Relaxed structures: Cmcm Ta3N5(110) on I-4 Cu2ZnSnS4(100)

1 cell of Ta3N5(110) on 1 of Cu2ZnSnS4(100), with [1-10] along [010]; the film is strained by +4.8% and −1.4% in the plane and −1.1% along its normal. The learned potential PET-MAD placed the film on the substrate, for up to three pairs of terminations. DFT then relaxed up to 6 Å on each side of the interface, with the rest of the substrate held and the rest of the film rigid, and the same atoms of each slab alone.

The interface (18 Cu, 70 N, 36 S, 9 Sn, 42 Ta and 9 Zn atoms), relaxed in r2SCAN+rVV10:
184
Lattice="5.3958 0 0 0 10.7689 0 0 0 64" pbc="T T F"
S 1.843 4.797 7.579
S 3.369 6.274 7.683
Sn 2.123 8.341 8.793
Zn 5.387 5.524 8.969
Cu 2.264 3.329 9.169
Cu 0.347 10.395 9.559
S 1.499 1.409 10.102
S 4.068 4.079 10.255
S 4.008 9.297 10.267
S 1.252 6.74 10.477
Cu 2.706 5.37 11.572
Zn 2.773 10.751 11.565
Sn 0.036 2.68 11.657
Cu 5.345 8.118 11.72
S 4.066 6.667 12.924
S 1.294 9.521 12.934
S 1.458 4.083 13.033
S 4.011 1.289 13.05
Cu 0 0 14.329
Cu 2.698 2.692 14.329
Zn 0 5.385 14.329
Sn 2.698 8.077 14.329
S 1.393 1.3 15.6
S 3.968 4.085 15.635
S 4.125 9.469 15.722
S 1.305 6.684 15.757
Zn 2.698 0 17.027
Sn 0 2.692 17.027
Cu 2.698 5.385 17.027
Cu 0 8.077 17.027
S 4.091 6.684 18.298
S 1.27 9.469 18.332
S 1.428 4.085 18.42
S 4.003 1.3 18.455
Cu 0 0 19.725
Cu 2.698 2.692 19.725
Zn 0 5.385 19.725
Sn 2.698 8.077 19.725
S 1.393 1.3 20.996
S 3.968 4.085 21.03
S 4.125 9.469 21.118
S 1.305 6.684 21.153
Zn 2.698 0 22.423
Sn 0 2.692 22.423
Cu 2.698 5.385 22.423
Cu 0 8.077 22.423
S 4.091 6.684 23.694
S 1.27 9.469 23.728
S 1.428 4.085 23.816
S 4.003 1.3 23.851
Cu 0 0 25.121
Cu 2.698 2.692 25.121
Zn 0 5.385 25.121
Sn 2.698 8.077 25.121
S 1.405 1.28 26.366
S 3.963 4.056 26.423
S 1.32 6.691 26.532
S 4.077 9.521 26.53
Cu 0.107 8.18 27.744
Sn 5.35 2.592 27.786
Cu 2.713 5.387 27.812
Zn 2.594 10.768 27.884
S 4.152 6.779 28.908
S 1.348 4.058 29.099
S 1.182 9.53 29.244
S 4.012 1.21 29.368
Cu 2.985 3.023 30.11
Zn 0.026 5.548 30.35
Sn 3.075 8.421 30.448
Cu 5.146 10.416 30.831
S 1.877 6.455 31.312
S 3.938 4.206 31.718
N 4.976 0.051 32.733
N 4.823 7.24 32.825
N 4.566 3.169 32.915
Ta 4.011 9.027 33.313
Ta 3.353 5.995 33.427
Ta 3.583 1.465 33.467
N 2.516 10.372 33.572
N 1.722 2.112 34.042
N 2.511 7.71 33.993
N 1.63 5.08 34.069
Ta 0.9 0.244 34.299
Ta 0.751 6.941 34.349
Ta 0.463 3.591 34.498
N 5.275 9.009 34.79
N 4.518 5.444 34.919
N 4.557 1.6 35.015
N 0.961 0.066 36.343
N 0.882 7.065 36.362
N 0.284 3.555 36.564
Ta 5.264 8.95 36.801
Ta 4.704 5.606 36.936
Ta 4.708 1.487 37.016
N 3.87 7.518 37.279
N 3.902 10.386 37.324
N 2.994 2.129 37.636
N 2.985 5.002 37.617
Ta 2.162 0.226 37.929
Ta 2.164 6.899 37.929
Ta 1.595 3.564 38.145
N 1.228 8.947 38.283
N 0.554 1.689 38.539
N 0.551 5.435 38.539
N 2.277 0.048 39.933
N 2.271 7.075 39.936
N 1.597 3.563 40.191
Ta 1.23 8.948 40.331
Ta 0.661 1.511 40.547
Ta 0.664 5.614 40.543
N 5.238 7.512 40.856
N 5.24 10.385 40.859
N 4.333 2.126 41.201
N 4.334 5.001 41.201
Ta 3.513 0.226 41.514
Ta 3.515 6.899 41.515
Ta 2.946 3.564 41.73
N 2.579 8.947 41.868
N 1.905 1.689 42.124
N 1.902 5.435 42.124
N 3.628 0.048 43.519
N 3.622 7.075 43.522
N 2.948 3.563 43.777
Ta 2.581 8.948 43.916
Ta 2.012 1.511 44.132
Ta 2.015 5.614 44.128
N 1.193 7.512 44.441
N 1.196 10.385 44.444
N 0.288 2.126 44.786
N 0.289 5.001 44.787
Ta 4.864 0.226 45.099
Ta 4.866 6.899 45.1
Ta 4.297 3.564 45.315
N 3.93 8.947 45.454
N 3.256 1.689 45.71
N 3.253 5.435 45.709
N 4.979 0.048 47.104
N 4.973 7.075 47.107
N 4.299 3.563 47.362
Ta 3.932 8.948 47.502
Ta 3.363 1.511 47.717
Ta 3.366 5.614 47.714
N 2.544 7.512 48.026
N 2.547 10.385 48.03
N 1.639 2.126 48.372
N 1.641 5.001 48.372
Ta 0.819 0.226 48.685
Ta 0.821 6.899 48.685
Ta 0.253 3.564 48.901
N 5.281 8.947 49.039
N 4.607 1.689 49.295
N 4.604 5.435 49.295
N 0.935 0.048 50.689
N 0.929 7.075 50.692
N 0.254 3.563 50.947
Ta 5.284 8.948 51.087
Ta 4.714 1.511 51.303
Ta 4.718 5.614 51.299
N 3.895 7.512 51.611
N 3.898 10.385 51.615
N 2.98 2.133 51.884
N 2.981 4.993 51.883
Ta 2.163 0.248 52.232
Ta 2.166 6.869 52.231
Ta 1.59 3.561 52.443
N 1.201 8.952 52.657
N 0.564 1.685 52.898
N 0.562 5.441 52.898
N 2.41 0.072 54.217
N 2.411 7.055 54.213
N 1.732 3.564 54.458
Ta 1.212 8.947 54.748
Ta 0.675 1.498 54.996
Ta 0.677 5.625 54.993
N 5.319 7.5 55.291
N 5.321 10.396 55.299
N 4.435 2.196 55.594
N 4.441 4.926 55.598
Ta 3.382 0.192 55.782
Ta 3.383 6.944 55.779
Ta 2.92 3.565 55.919
N 2.765 8.945 56.142
N 2.1 5.446 56.449
N 2.094 1.685 56.452

The strained slab of Cmcm Ta3N5(110) alone (70 N and 42 Ta atoms), relaxed in r2SCAN+rVV10:
112
Lattice="5.3958 0 0 0 10.7689 0 0 0 38.4" pbc="T T F"
N 4.833 0.046 7.36
N 4.834 7.063 7.359
N 4.179 3.554 7.703
Ta 4.031 8.939 7.886
Ta 3.536 1.539 8.037
Ta 3.536 5.573 8.036
N 2.501 7.57 8.251
N 2.5 10.305 8.252
N 1.606 2.102 8.521
N 1.606 5.007 8.52
Ta 0.869 0.249 8.83
Ta 0.869 6.86 8.83
Ta 0.31 3.555 9.079
N 5.184 8.938 9.363
N 4.513 1.653 9.601
N 4.513 5.457 9.6
N 0.959 0.044 10.904
N 0.959 7.065 10.905
N 0.305 3.556 11.151
Ta 5.303 8.94 11.366
Ta 4.729 1.467 11.588
Ta 4.73 5.644 11.587
N 3.919 7.512 11.91
N 3.919 10.368 11.909
N 3.014 2.115 12.223
N 3.014 4.997 12.224
Ta 2.186 0.218 12.509
Ta 2.188 6.891 12.509
Ta 1.619 3.556 12.725
N 1.251 8.94 12.863
N 0.578 1.682 13.119
N 0.575 5.428 13.119
N 2.301 0.041 14.514
N 2.295 7.067 14.517
N 1.621 3.556 14.772
Ta 1.254 8.94 14.911
Ta 0.685 1.504 15.127
Ta 0.688 5.607 15.123
N 5.262 7.504 15.436
N 5.264 10.378 15.439
N 4.357 2.119 15.781
N 4.358 4.994 15.782
Ta 3.537 0.218 16.094
Ta 3.539 6.891 16.095
Ta 2.97 3.556 16.31
N 2.603 8.94 16.449
N 1.929 1.682 16.704
N 1.926 5.428 16.704
N 3.652 0.041 18.099
N 3.646 7.067 18.102
N 2.972 3.556 18.357
Ta 2.605 8.94 18.497
Ta 2.036 1.504 18.712
Ta 2.039 5.607 18.709
N 1.217 7.504 19.021
N 1.22 10.378 19.025
N 0.312 2.119 19.367
N 0.313 4.994 19.367
Ta 4.888 0.218 19.68
Ta 4.89 6.891 19.68
Ta 4.321 3.556 19.895
N 3.954 8.94 20.034
N 3.28 1.682 20.29
N 3.277 5.428 20.29
N 5.003 0.041 21.684
N 4.997 7.067 21.687
N 4.323 3.556 21.942
Ta 3.956 8.94 22.082
Ta 3.387 1.504 22.298
Ta 3.39 5.607 22.294
N 2.568 7.504 22.607
N 2.571 10.378 22.61
N 1.663 2.119 22.952
N 1.664 4.994 22.952
Ta 0.843 0.218 23.265
Ta 0.845 6.891 23.265
Ta 0.277 3.556 23.481
N 5.305 8.94 23.619
N 4.631 1.682 23.875
N 4.628 5.428 23.875
N 0.959 0.041 25.27
N 0.953 7.067 25.273
N 0.278 3.556 25.528
Ta 5.307 8.94 25.667
Ta 4.738 1.504 25.883
Ta 4.742 5.607 25.879
N 3.919 7.504 26.192
N 3.922 10.378 26.195
N 3.003 2.125 26.465
N 3.005 4.986 26.463
Ta 2.187 0.24 26.812
Ta 2.19 6.862 26.811
Ta 1.614 3.554 27.023
N 1.225 8.944 27.238
N 0.588 1.677 27.479
N 0.586 5.434 27.479
N 2.434 0.064 28.797
N 2.435 7.047 28.794
N 1.755 3.557 29.038
Ta 1.236 8.94 29.328
Ta 0.699 1.491 29.576
Ta 0.701 5.618 29.573
N 5.343 7.492 29.871
N 5.345 10.388 29.88
N 4.459 2.188 30.175
N 4.465 4.918 30.178
Ta 3.406 0.184 30.362
Ta 3.407 6.936 30.36
Ta 2.944 3.557 30.499
N 2.788 8.938 30.722
N 2.118 1.677 31.033
N 2.124 5.438 31.029

The interface (18 Cu, 70 N, 36 S, 9 Sn, 42 Ta and 9 Zn atoms), relaxed in r2SCAN+rVV10:
184
Lattice="5.3958 0 0 0 10.7689 0 0 0 64" pbc="T T F"
S 1.429 9.623 7.2
S 3.938 6.584 7.264
Sn 2.661 8.156 8.513
Cu 0.255 10.191 8.906
Zn 5.148 5.97 8.964
Cu 2.686 2.675 9.732
S 1.24 1.166 10.058
S 4.138 4.163 10.11
S 1.423 6.748 10.208
S 4.058 9.38 10.188
Cu 2.729 5.372 11.485
Cu 0.019 8.05 11.469
Zn 2.709 10.719 11.482
Sn 0.029 2.676 11.573
S 4.102 6.687 12.784
S 1.262 9.462 12.822
S 3.975 1.28 12.947
S 1.463 4.11 12.918
Cu 0 0 14.211
Cu 2.698 2.692 14.211
Zn 0 5.385 14.211
Sn 2.698 8.077 14.211
S 1.393 1.3 15.481
S 3.968 4.085 15.516
S 1.305 6.684 15.638
S 4.125 9.469 15.604
Zn 2.698 0 16.909
Sn 0 2.692 16.909
Cu 2.698 5.385 16.909
Cu 0 8.077 16.909
S 4.091 6.684 18.179
S 1.27 9.469 18.214
S 4.003 1.3 18.336
S 1.428 4.085 18.301
Cu 0 0 19.607
Cu 2.698 2.692 19.607
Zn 0 5.385 19.607
Sn 2.698 8.077 19.607
S 1.393 1.3 20.877
S 3.968 4.085 20.912
S 1.305 6.684 21.034
S 4.125 9.469 20.999
Zn 2.698 0 22.304
Sn 0 2.692 22.304
Cu 2.698 5.385 22.304
Cu 0 8.077 22.304
S 4.091 6.684 23.575
S 1.27 9.469 23.61
S 4.003 1.3 23.732
S 1.428 4.085 23.697
Cu 0 0 25.002
Cu 2.698 2.692 25.002
Zn 0 5.385 25.002
Sn 2.698 8.077 25.002
S 1.323 1.36 26.257
S 3.942 4.097 26.326
S 1.352 6.633 26.415
S 4.117 9.492 26.379
Cu 0.069 8.075 27.599
Zn 2.589 10.765 27.619
Sn 5.313 2.697 27.744
Cu 2.675 5.336 27.807
S 4.111 6.764 28.87
S 1.341 9.401 28.964
S 3.853 1.285 29.143
S 1.406 4.002 29.211
Zn 0.39 5.921 30.053
Cu 5.2 10.522 30.165
Cu 2.103 2.134 30.293
Sn 3.325 8.655 30.4
S 2.005 6.761 31.353
S 0.904 0.935 31.713
N 0.141 1.827 32.98
N 0.24 5.228 33.178
N 1.067 8.832 33.586
Ta 1.135 3.521 33.747
Ta 1.742 6.737 33.778
Ta 1.761 10.696 33.825
N 2.597 1.99 34.071
N 2.629 4.859 34.174
N 3.56 7.388 34.292
N 3.59 10.256 34.302
Ta 4.273 1.388 34.647
Ta 4.341 5.556 34.671
Ta 4.969 8.804 34.919
N 5.345 3.38 35.18
N 0.574 10.755 35.348
N 0.58 6.928 35.36
N 4.184 1.567 36.696
N 4.232 5.299 36.722
N 4.903 8.829 36.972
Ta 5.274 3.437 37.193
Ta 0.441 0.126 37.347
Ta 0.44 6.744 37.356
N 1.243 1.999 37.713
N 1.262 4.863 37.688
N 2.163 7.379 37.997
N 2.162 10.258 37.987
Ta 2.985 1.389 38.304
Ta 2.987 5.485 38.303
Ta 3.553 8.823 38.519
N 3.921 3.438 38.658
N 4.595 6.949 38.914
N 4.598 10.694 38.913
N 2.877 1.565 40.311
N 2.871 5.308 40.308
N 3.552 8.823 40.566
Ta 3.918 3.438 40.706
Ta 4.484 0.105 40.918
Ta 4.488 6.771 40.921
N 5.307 2.002 41.23
N 5.304 4.876 41.234
N 0.816 7.386 41.576
N 0.814 10.261 41.576
Ta 1.633 1.389 41.889
Ta 1.636 5.485 41.889
Ta 2.202 8.823 42.104
N 2.57 3.438 42.243
N 3.244 6.949 42.499
N 3.247 10.694 42.499
N 1.526 1.565 43.896
N 1.52 5.308 43.893
N 2.201 8.823 44.151
Ta 2.567 3.438 44.291
Ta 3.133 0.105 44.503
Ta 3.137 6.771 44.507
N 3.956 2.002 44.816
N 3.953 4.876 44.819
N 4.861 7.386 45.161
N 4.859 10.261 45.161
Ta 0.282 1.389 45.475
Ta 0.284 5.485 45.474
Ta 0.851 8.823 45.69
N 1.219 3.438 45.828
N 1.892 6.949 46.084
N 1.896 10.694 46.084
N 0.175 1.565 47.482
N 0.169 5.308 47.479
N 0.85 8.823 47.737
Ta 1.216 3.438 47.876
Ta 1.782 0.105 48.088
Ta 1.786 6.771 48.092
N 2.604 2.002 48.401
N 2.602 4.876 48.404
N 3.509 7.386 48.746
N 3.508 10.261 48.747
Ta 4.327 1.389 49.06
Ta 4.329 5.485 49.059
Ta 4.896 8.823 49.275
N 5.263 3.438 49.414
N 0.541 6.949 49.67
N 0.545 10.694 49.669
N 4.22 1.565 51.067
N 4.214 5.308 51.064
N 4.894 8.823 51.322
Ta 5.261 3.438 51.462
Ta 0.431 0.105 51.674
Ta 0.434 6.771 51.677
N 1.253 2.002 51.986
N 1.251 4.876 51.99
N 2.169 7.392 52.259
N 2.168 10.253 52.258
Ta 2.983 1.36 52.606
Ta 2.986 5.507 52.607
Ta 3.558 8.821 52.818
N 3.948 3.442 53.032
N 4.585 6.944 53.273
N 4.586 10.7 53.273
N 2.738 1.545 54.588
N 2.738 5.331 54.591
N 3.417 8.824 54.833
Ta 3.937 3.438 55.122
Ta 4.471 0.116 55.368
Ta 4.473 6.758 55.37
N 5.226 1.99 55.665
N 5.223 4.886 55.674
N 0.713 7.455 55.969
N 0.707 10.185 55.972
Ta 1.765 1.435 56.154
Ta 1.767 5.451 56.156
Ta 2.229 8.824 56.293
N 2.384 3.436 56.516
N 3.054 6.944 56.827
N 3.048 10.705 56.824
